Relaxed structures from a DFT study of star-C4 adsorbed on Al-terminated Al3Ti(110)

They can include metastable forms and reference structures, such as a clean host or a free molecule. Learned potentials proposed many of the starting structures, and made any amorphous part.

A slab (Al66C4Ti18), relaxed in rev-vdW-DF2 with the first 48 atoms held:
88
Lattice="10.842 0 0 -2.7105 12.9145 0 0 0 22.5" pbc="T T F"
Al 1.355 2.152 6
Al 4.066 2.152 6
Al 6.776 2.152 6
Al 9.487 2.152 6
Al -1.355 6.457 6
Al 1.355 6.457 6
Al 4.066 6.457 6
Al 6.776 6.457 6
Al -1.355 10.762 6
Al 1.355 10.762 6
Al 4.066 10.762 6
Al 6.776 10.762 6
Al 0 0 7.355
Ti 2.711 0 7.355
Al 5.421 0 7.355
Ti 8.132 0 7.355
Ti 0 4.305 7.355
Al 2.71 4.305 7.355
Ti 5.421 4.305 7.355
Al 8.132 4.305 7.355
Al 0 8.61 7.355
Ti 2.711 8.61 7.355
Al 5.421 8.61 7.355
Ti 8.131 8.61 7.355
Al 1.355 2.152 8.71
Al 4.066 2.152 8.71
Al 6.776 2.152 8.71
Al 9.487 2.152 8.71
Al -1.355 6.457 8.71
Al 1.355 6.457 8.71
Al 4.066 6.457 8.71
Al 6.776 6.457 8.71
Al -1.355 10.762 8.71
Al 1.355 10.762 8.71
Al 4.066 10.762 8.71
Al 6.776 10.762 8.71
Ti 0 0 10.066
Al 2.711 0 10.066
Ti 5.421 0 10.066
Al 8.132 0 10.066
Al 0 4.305 10.066
Ti 2.71 4.305 10.066
Al 5.421 4.305 10.066
Ti 8.132 4.305 10.066
Ti 0 8.61 10.066
Al 2.711 8.61 10.066
Ti 5.421 8.61 10.066
Al 8.131 8.61 10.066
Al 1.349 2.141 11.45
Al 4.05 2.147 11.392
Al 6.757 2.139 11.402
Al 9.486 2.125 11.428
Al -1.356 6.485 11.43
Al 4.053 6.463 11.391
Al 6.758 6.472 11.402
Al -1.366 10.767 11.411
Al 1.349 10.751 11.414
Al 4.064 10.769 11.411
Al 6.769 10.762 11.406
Al 1.349 6.465 11.453
Ti 5.356 4.306 12.729
Ti 8.116 0.026 12.788
Al 2.724 4.308 12.845
Al 7.981 4.304 12.786
Ti 2.714 8.599 12.786
Ti 8.116 8.604 12.798
Ti 0.001 12.909 12.795
Ti -0.058 4.302 12.871
Al -0.002 8.634 12.909
Al 8.126 12.89 12.907
Al 5.416 8.663 12.95
Al 2.708 12.867 12.95
Al 4.125 2.142 14.029
Al 4.129 6.468 14.028
Al 6.713 2.141 14.057
Al 6.719 6.478 14.057
Al -1.355 10.749 14.079
Al 1.359 10.759 14.078
Al 4.056 10.762 14.073
Al 6.763 10.783 14.074
Al 1.534 1.967 14.247
Al 9.333 2.057 14.214
Al 9.339 6.558 14.213
Al 1.536 6.648 14.25
C 9.059 4.312 14.364
C 0.118 3.01 14.906
C 0.126 5.599 14.906
C -0.471 4.307 14.988

A slab (Al66C4Ti18), relaxed in rev-vdW-DF2 with the first 48 atoms held:
88
Lattice="10.842 0 0 -2.7105 12.9145 0 0 0 22.5" pbc="T T F"
Al 1.355 2.152 6
Al 4.066 2.152 6
Al 6.776 2.152 6
Al 9.487 2.152 6
Al -1.355 6.457 6
Al 1.355 6.457 6
Al 4.066 6.457 6
Al 6.776 6.457 6
Al -1.355 10.762 6
Al 1.355 10.762 6
Al 4.066 10.762 6
Al 6.776 10.762 6
Al 0 0 7.355
Ti 2.711 0 7.355
Al 5.421 0 7.355
Ti 8.132 0 7.355
Ti 0 4.305 7.355
Al 2.71 4.305 7.355
Ti 5.421 4.305 7.355
Al 8.132 4.305 7.355
Al 0 8.61 7.355
Ti 2.711 8.61 7.355
Al 5.421 8.61 7.355
Ti 8.131 8.61 7.355
Al 1.355 2.152 8.71
Al 4.066 2.152 8.71
Al 6.776 2.152 8.71
Al 9.487 2.152 8.71
Al -1.355 6.457 8.71
Al 1.355 6.457 8.71
Al 4.066 6.457 8.71
Al 6.776 6.457 8.71
Al -1.355 10.762 8.71
Al 1.355 10.762 8.71
Al 4.066 10.762 8.71
Al 6.776 10.762 8.71
Ti 0 0 10.066
Al 2.711 0 10.066
Ti 5.421 0 10.066
Al 8.132 0 10.066
Al 0 4.305 10.066
Ti 2.71 4.305 10.066
Al 5.421 4.305 10.066
Ti 8.132 4.305 10.066
Ti 0 8.61 10.066
Al 2.711 8.61 10.066
Ti 5.421 8.61 10.066
Al 8.131 8.61 10.066
Al 1.36 2.156 11.397
Al 4.065 2.151 11.394
Al 6.768 2.151 11.398
Al 9.493 2.155 11.399
Al -1.343 6.413 11.439
Al 6.763 6.412 11.44
Al 1.36 6.463 11.405
Al 4.059 6.462 11.406
Al -1.346 10.785 11.426
Al 1.355 10.751 11.402
Al 4.067 10.752 11.405
Al 6.767 10.788 11.43
Ti 8.132 8.525 12.687
Ti 2.727 0.005 12.77
Ti 8.115 0.028 12.792
Al 8.133 4.213 12.835
Ti 0.025 4.278 12.75
Ti 5.395 4.272 12.752
Ti 2.71 8.624 12.806
Al 0.002 0.056 12.915
Al 5.417 0.062 12.891
Al 2.708 4.276 12.939
Al 0.032 8.61 13.102
Al 5.39 8.613 13.105
Al 4.053 2.152 14.049
Al 1.403 10.863 14.046
Al 1.359 2.145 14.053
Al 6.759 2.16 14.07
Al 9.509 2.152 14.072
Al 1.417 6.419 14.053
Al 4.003 6.421 14.056
Al 4.02 10.867 14.051
Al -1.174 6.05 14.293
Al 6.59 6.049 14.296
C -1.511 9.174 14.345
C 6.933 9.178 14.347
Al -1.261 11.106 14.268
Al 6.681 11.111 14.273
C 8.129 7.056 14.831
C 8.131 8.475 14.792

A slab (Al66C4Ti18), relaxed in rev-vdW-DF2 with the first 48 atoms held:
88
Lattice="10.842 0 0 -2.7105 12.9145 0 0 0 22.5" pbc="T T F"
Al 1.355 2.152 6
Al 4.066 2.152 6
Al 6.776 2.152 6
Al 9.487 2.152 6
Al -1.355 6.457 6
Al 1.355 6.457 6
Al 4.066 6.457 6
Al 6.776 6.457 6
Al -1.355 10.762 6
Al 1.355 10.762 6
Al 4.066 10.762 6
Al 6.776 10.762 6
Al 0 0 7.355
Ti 2.711 0 7.355
Al 5.421 0 7.355
Ti 8.132 0 7.355
Ti 0 4.305 7.355
Al 2.71 4.305 7.355
Ti 5.421 4.305 7.355
Al 8.132 4.305 7.355
Al 0 8.61 7.355
Ti 2.711 8.61 7.355
Al 5.421 8.61 7.355
Ti 8.131 8.61 7.355
Al 1.355 2.152 8.71
Al 4.066 2.152 8.71
Al 6.776 2.152 8.71
Al 9.487 2.152 8.71
Al -1.355 6.457 8.71
Al 1.355 6.457 8.71
Al 4.066 6.457 8.71
Al 6.776 6.457 8.71
Al -1.355 10.762 8.71
Al 1.355 10.762 8.71
Al 4.066 10.762 8.71
Al 6.776 10.762 8.71
Ti 0 0 10.066
Al 2.711 0 10.066
Ti 5.421 0 10.066
Al 8.132 0 10.066
Al 0 4.305 10.066
Ti 2.71 4.305 10.066
Al 5.421 4.305 10.066
Ti 8.132 4.305 10.066
Ti 0 8.61 10.066
Al 2.711 8.61 10.066
Ti 5.421 8.61 10.066
Al 8.131 8.61 10.066
Al 1.342 2.158 11.391
Al 4.048 2.167 11.402
Al 6.775 2.18 11.43
Al 9.481 6.446 11.414
Al 1.353 6.464 11.411
Al 4.058 6.457 11.406
Al 6.766 6.462 11.411
Al 1.336 10.749 11.402
Al 4.065 10.734 11.429
Al -1.371 10.757 11.392
Al 6.77 10.751 11.45
Al 9.481 2.16 11.452
Ti 2.645 0.001 12.729
Al 0.014 0.003 12.844
Ti 0.004 4.293 12.786
Ti 5.406 4.298 12.798
Ti 2.695 8.635 12.788
Ti 8.134 8.603 12.795
Al 2.56 12.913 12.786
Al 8.13 4.328 12.908
Al 5.416 8.584 12.907
Ti 5.364 12.912 12.87
Al 2.706 4.357 12.95
Al -0.002 8.562 12.95
Al 1.418 2.162 14.028
Al -1.295 10.751 14.029
Al 4.008 2.172 14.057
Al 6.777 6.443 14.079
Al -1.351 6.453 14.078
Al 1.347 6.457 14.073
Al 4.053 6.476 14.074
Al 1.293 10.749 14.057
Al 6.628 2.251 14.214
Al 9.667 2.34 14.249
Al 6.957 10.574 14.247
Al 3.913 10.664 14.214
C 6.349 0.004 14.364
C 8.257 1.293 14.905
C 5.542 11.618 14.903
C 7.661 -0.001 14.987

A slab (Al66C4Ti18), relaxed in rev-vdW-DF2 with the first 48 atoms held:
88
Lattice="10.842 0 0 -2.7105 12.9145 0 0 0 22.5" pbc="T T F"
Al 1.355 2.152 6
Al 4.066 2.152 6
Al 6.776 2.152 6
Al 9.487 2.152 6
Al -1.355 6.457 6
Al 1.355 6.457 6
Al 4.066 6.457 6
Al 6.776 6.457 6
Al -1.355 10.762 6
Al 1.355 10.762 6
Al 4.066 10.762 6
Al 6.776 10.762 6
Al 0 0 7.355
Ti 2.711 0 7.355
Al 5.421 0 7.355
Ti 8.132 0 7.355
Ti 0 4.305 7.355
Al 2.71 4.305 7.355
Ti 5.421 4.305 7.355
Al 8.132 4.305 7.355
Al 0 8.61 7.355
Ti 2.711 8.61 7.355
Al 5.421 8.61 7.355
Ti 8.131 8.61 7.355
Al 1.355 2.152 8.71
Al 4.066 2.152 8.71
Al 6.776 2.152 8.71
Al 9.487 2.152 8.71
Al -1.355 6.457 8.71
Al 1.355 6.457 8.71
Al 4.066 6.457 8.71
Al 6.776 6.457 8.71
Al -1.355 10.762 8.71
Al 1.355 10.762 8.71
Al 4.066 10.762 8.71
Al 6.776 10.762 8.71
Ti 0 0 10.066
Al 2.711 0 10.066
Ti 5.421 0 10.066
Al 8.132 0 10.066
Al 0 4.305 10.066
Ti 2.71 4.305 10.066
Al 5.421 4.305 10.066
Ti 8.132 4.305 10.066
Ti 0 8.61 10.066
Al 2.711 8.61 10.066
Ti 5.421 8.61 10.066
Al 8.131 8.61 10.066
Al 4.071 2.149 11.406
Al 6.773 2.15 11.404
Al -1.353 6.459 11.403
Al 1.347 6.456 11.404
Al 4.069 6.462 11.405
Al 6.78 6.466 11.404
Al -1.333 10.706 11.394
Al 6.756 10.705 11.393
Al 1.366 10.754 11.397
Al 4.054 10.754 11.399
Al 1.361 2.194 11.465
Al 9.479 2.195 11.467
Al 8.132 12.835 12.566
Ti 5.423 4.341 12.747
Ti -0.002 4.316 12.752
Ti 2.708 8.579 12.764
Ti 8.133 8.654 12.822
Ti -0.027 12.905 12.886
Ti 5.45 12.908 12.885
Al 2.72 4.326 12.955
Al 8.122 4.338 12.964
Al 0.008 8.581 12.984
Al 5.413 8.588 12.969
Al 2.711 12.9 13.005
Al 4.148 2.223 14.048
Al 6.698 2.225 14.045
Al 1.392 10.677 14.041
Al 4.031 10.676 14.043
Al -1.352 6.449 14.062
Al 1.353 6.425 14.063
Al 4.07 6.456 14.067
Al 6.775 6.482 14.065
Al -1.326 10.753 14.139
Al 6.745 10.753 14.142
C -1.478 12.887 14.255
C 6.9 12.888 14.255
Al 1.617 2.221 14.368
Al 9.232 2.226 14.359
C 0 0.525 14.857
C 0 1.844 15.371
